Relaxed surfaces of V2AlO4 (Pmma)

Miller indices refer to the conventional cell with roughly a = 5.8 Å, b = 2.9 Å, c = 8.2 Å. A slab's termination, or an adsorbate's site, needn't be the most stable one. Unless it was free, the lattice is the bulk crystal's, which may come from another functional.

A (011) slab (16 Al, 64 O and 32 V atoms), relaxed in r2SCAN:
112
Lattice="5.8334 0 0 -0.1342 17.4533 0 0 0 25.6869" pbc="T T F"
O 4.321 0.368 7.414
O 4.254 9.095 7.414
O 2.776 2.945 7.853
O 2.709 11.672 7.852
O 5.742 2.903 7.974
Al 4.262 3.741 7.953
O 5.675 11.63 7.974
Al 4.195 12.468 7.953
V 4.314 7.314 8.233
V 4.247 16.04 8.233
V 2.787 1.06 8.533
V 2.72 9.787 8.533
V 5.679 0.998 8.621
V 5.612 9.724 8.621
O 4.28 5.299 8.703
O 1.388 5.422 8.663
O 4.213 14.026 8.703
O 1.32 14.149 8.663
V 1.342 3.66 9.164
V 1.275 12.386 9.164
O -0.052 7.827 9.398
O 2.796 7.822 9.379
O 2.729 16.549 9.379
O -0.119 16.553 9.398
Al 1.378 6.806 9.672
Al 1.311 15.533 9.672
O 1.35 1.718 9.962
O 1.283 10.445 9.962
O 4.232 1.398 10.069
O 4.165 10.124 10.069
Al 4.247 4.916 10.454
Al 4.18 13.642 10.454
O 2.775 3.946 10.697
O 5.719 3.963 10.725
O 2.708 12.673 10.697
O 5.652 12.69 10.725
V 4.246 8.235 10.819
V 4.179 16.961 10.819
V 5.674 1.997 11.409
O 1.295 6.475 11.411
V 5.607 10.724 11.409
O 1.228 15.201 11.411
V 2.782 2.023 11.468
O 4.198 6.313 11.496
V 2.714 10.749 11.468
O 4.131 15.04 11.496
V 1.315 4.571 12.096
V 1.247 13.297 12.096
O 2.8 0.072 12.151
O 5.698 0.095 12.189
O 2.733 8.799 12.151
O 5.631 8.821 12.189
Al 1.263 7.868 12.471
Al 1.196 16.594 12.471
O 1.255 2.654 12.783
O 1.188 11.381 12.783
O 4.243 2.435 12.904
O 4.176 11.162 12.904
Al 4.167 5.948 13.216
Al 4.1 14.674 13.216
O 2.698 5.017 13.536
O 5.633 4.994 13.498
O 2.631 13.743 13.536
O 5.566 13.721 13.498
V 4.183 0.518 13.591
V 4.116 9.245 13.591
V 2.716 3.066 14.219
O 1.233 7.502 14.191
V 2.649 11.793 14.219
O 1.165 16.229 14.191
V 5.657 3.091 14.278
O 4.136 7.341 14.276
V 5.59 11.818 14.278
O 4.068 16.067 14.276
V 1.184 5.581 14.868
V 1.117 14.308 14.868
O 2.723 1.142 14.99
O 5.612 1.126 14.961
O 2.656 9.869 14.99
O 5.545 9.852 14.962
Al 1.251 0.173 15.233
Al 1.184 8.9 15.233
O 1.266 3.691 15.618
O 1.199 12.418 15.618
O 4.148 3.37 15.725
O 4.081 12.097 15.725
Al 4.053 7.01 16.015
Al 3.986 15.736 16.015
O 2.635 5.993 16.308
O 5.483 5.989 16.288
O 2.568 14.72 16.308
O 5.416 14.715 16.289
V 4.156 1.429 16.523
V 4.088 10.156 16.523
O 4.043 8.393 17.024
O 1.151 8.516 16.984
O 3.976 17.12 17.024
O 1.083 17.243 16.984
V 5.652 4.091 17.066
V 5.585 12.818 17.066
V 2.71 4.028 17.154
V 2.643 12.755 17.154
V 1.116 6.502 17.454
V 1.049 15.228 17.454
Al 1.236 1.347 17.734
O 5.589 2.186 17.713
Al 1.169 10.074 17.734
O 5.522 10.912 17.713
O 2.722 2.144 17.834
O 2.654 10.87 17.834
O 1.177 4.721 18.273
O 1.109 13.447 18.273

A (012) slab (12 Al, 48 O and 24 V atoms, net moment 0.1 μB), relaxed in r2SCAN:
84
Lattice="5.8334 0 0 -0.1342 10.139 0 0 0 30.2094" pbc="T T F"
Al 4.21 5.943 7.685
O 2.716 5.141 7.826
O 5.687 5.111 7.907
O 4.22 2.516 8.037
O 4.229 7.614 7.961
V 5.553 3.446 9.015
V 2.726 3.5 8.972
V 1.297 6.015 9.033
V 4.307 1.028 9.335
Al 4.189 7.813 9.678
O 1.23 4.443 10.201
O 2.692 6.972 10.24
O 2.806 1.861 10.331
O 5.759 1.873 10.327
O 4.164 4.255 10.35
O 5.642 6.938 10.284
O 1.223 9.521 10.307
O 4.141 9.422 10.363
Al 1.368 0.997 10.896
V 1.217 8.009 11.33
V 2.656 5.289 11.411
V 5.589 5.236 11.479
V 4.251 2.656 11.603
Al 4.119 9.484 12.125
O 1.189 6.268 12.543
O 1.314 1.169 12.662
O 2.751 3.639 12.698
O 5.648 3.609 12.742
O 4.081 6.023 12.722
O 2.63 8.683 12.674
O 5.597 8.679 12.699
O 4.228 0.984 12.772
Al 1.301 2.808 13.294
V 2.598 6.996 13.869
V 5.519 6.956 13.86
V 1.196 9.661 13.855
V 4.175 4.418 13.995
Al 4.216 1.105 14.526
O 1.102 7.976 15.004
O 2.733 0.32 15.107
O 5.67 0.287 15.122
O 1.244 2.906 15.054
O 2.681 5.348 15.133
O 5.575 5.349 15.146
O 4.044 7.766 15.149
O 4.148 2.746 15.157
Al 1.217 4.54 15.709
V 1.258 1.261 16.26
V 5.449 8.707 16.305
V 2.554 8.756 16.266
V 4.095 6.154 16.408
Al 4.104 2.864 16.913
O 1.053 9.712 17.411
O 5.57 2.041 17.469
O 2.641 2.064 17.514
O 1.167 4.651 17.464
O 2.597 7.116 17.532
O 4.064 4.49 17.562
O 5.486 7.089 17.569
O 3.992 9.466 17.627
Al 1.139 6.286 18.115
V 1.118 2.98 18.624
V 2.632 0.349 18.677
V 5.568 0.386 18.713
V 4.004 7.777 18.9
Al 3.989 4.641 19.327
O 1.187 1.364 19.839
O 2.558 3.765 19.893
O 5.428 3.755 19.881
O 1.093 6.348 19.873
O 3.976 6.255 19.915
O 5.402 8.828 19.946
O 4.082 1.115 20
O 2.528 8.843 19.964
Al 1.053 7.971 20.531
V 1.049 4.587 20.884
V 2.641 2.1 21.219
V 5.62 2.152 21.16
V 3.956 9.694 21.257
O 1.135 3.07 22.145
O 5.539 0.517 22.295
O 1.009 8.152 22.254
O 2.677 0.465 22.398
Al 1.04 9.819 22.539

A (014) slab (16 Al, 64 O and 32 V atoms), relaxed in r2SCAN:
112
Lattice="5.8334 0 0 -0.2685 14.4699 0 0 0 31.4232" pbc="T T F"
O 4.084 13.233 7.372
Al 4.022 11.583 7.661
O 2.512 10.898 8.055
O 5.492 10.869 8.176
V 1.1 12.115 8.792
Al 4.028 14.055 8.9
O 4.281 1.268 9.076
O 4.039 8.502 9.173
V 2.549 9.726 9.711
O 2.502 13.367 9.687
O 5.547 13.398 9.737
V 5.397 9.696 9.785
O 1.084 11.073 10.49
V 1.381 0.183 10.612
Al 4.271 2.062 10.581
O 4.263 3.771 10.75
O 4 10.899 10.746
V 4.15 7.515 10.881
O 2.747 1.47 11.436
O 5.765 1.455 11.468
O 2.659 8.665 11.543
O 5.596 8.658 11.543
V 2.532 12.24 11.451
V 5.426 12.192 11.457
O 1.032 13.523 12.22
V 1.305 2.689 12.342
Al 4.201 4.459 12.299
O 4.135 6.221 12.419
O 1.245 6.333 12.352
Al 1.218 8.048 12.365
O 3.972 13.409 12.413
V 4.099 9.831 12.476
V 2.745 0.255 13.09
V 5.651 0.229 13.15
O 2.705 3.934 13.155
O 5.658 3.907 13.21
O 2.614 11.108 13.211
O 5.498 11.112 13.217
V 1.215 5.247 13.814
O 1.275 1.53 13.929
Al 4.074 6.878 14.047
O 1.161 8.795 13.977
Al 1.144 10.55 14.027
O 4.162 1.4 14.095
O 4.045 8.639 14.127
V 4.025 12.291 14.126
V 2.706 2.748 14.821
O 5.568 6.335 14.835
O 2.543 13.594 14.845
V 5.599 2.687 14.88
O 2.619 6.3 14.892
O 5.425 13.569 14.886
O 1.227 4.043 15.564
V 1.125 7.596 15.615
O 1.102 11.258 15.641
Al 4.011 9.336 15.743
Al 1.083 13.022 15.684
V 4.237 0.291 15.811
O 3.992 11.099 15.786
O 4.136 3.845 15.863
O 2.744 1.587 16.535
V 5.597 5.2 16.547
O 5.503 8.789 16.54
O 5.628 1.553 16.592
V 2.657 5.14 16.606
O 2.551 8.764 16.582
O 1.201 6.488 17.332
V 1.069 10.066 17.301
O 1.049 13.719 17.299
Al 1.288 1.01 17.38
Al 3.95 11.808 17.4
O 3.933 13.562 17.45
O 4.087 6.357 17.498
V 4.148 2.641 17.613
O 5.538 3.981 18.217
O 2.48 11.249 18.216
O 5.429 11.245 18.209
O 2.657 3.953 18.272
V 2.617 7.632 18.337
V 5.545 7.659 18.276
O 1.227 1.667 19.007
O 1.123 8.948 19.014
V 0.995 12.526 18.951
O 4.117 1.554 19.075
Al 1.162 3.429 19.128
V 4.058 5.199 19.085
Al 3.875 14.31 19.061
O 4.062 8.834 19.207
O 2.435 13.692 19.883
O 5.331 13.7 19.884
O 2.616 6.418 19.991
O 5.431 6.433 19.959
V 2.563 10.118 19.976
V 5.501 10.165 19.969
V 1.213 0.372 20.545
O 1.1 4.117 20.677
O 1.094 11.458 20.68
Al 1.091 5.826 20.845
V 3.982 7.705 20.815
O 4.011 11.285 20.937
V 5.531 12.662 21.642
O 2.593 8.99 21.74
O 5.381 8.96 21.689
V 2.545 12.631 21.716
O 1.055 13.856 22.254
O 1.082 6.62 22.351
Al 1.066 8.302 22.527
V 3.995 10.242 22.635
O 5.436 11.488 23.25
O 2.582 11.46 23.371
Al 1.072 10.775 23.766
O 1.01 9.125 24.055
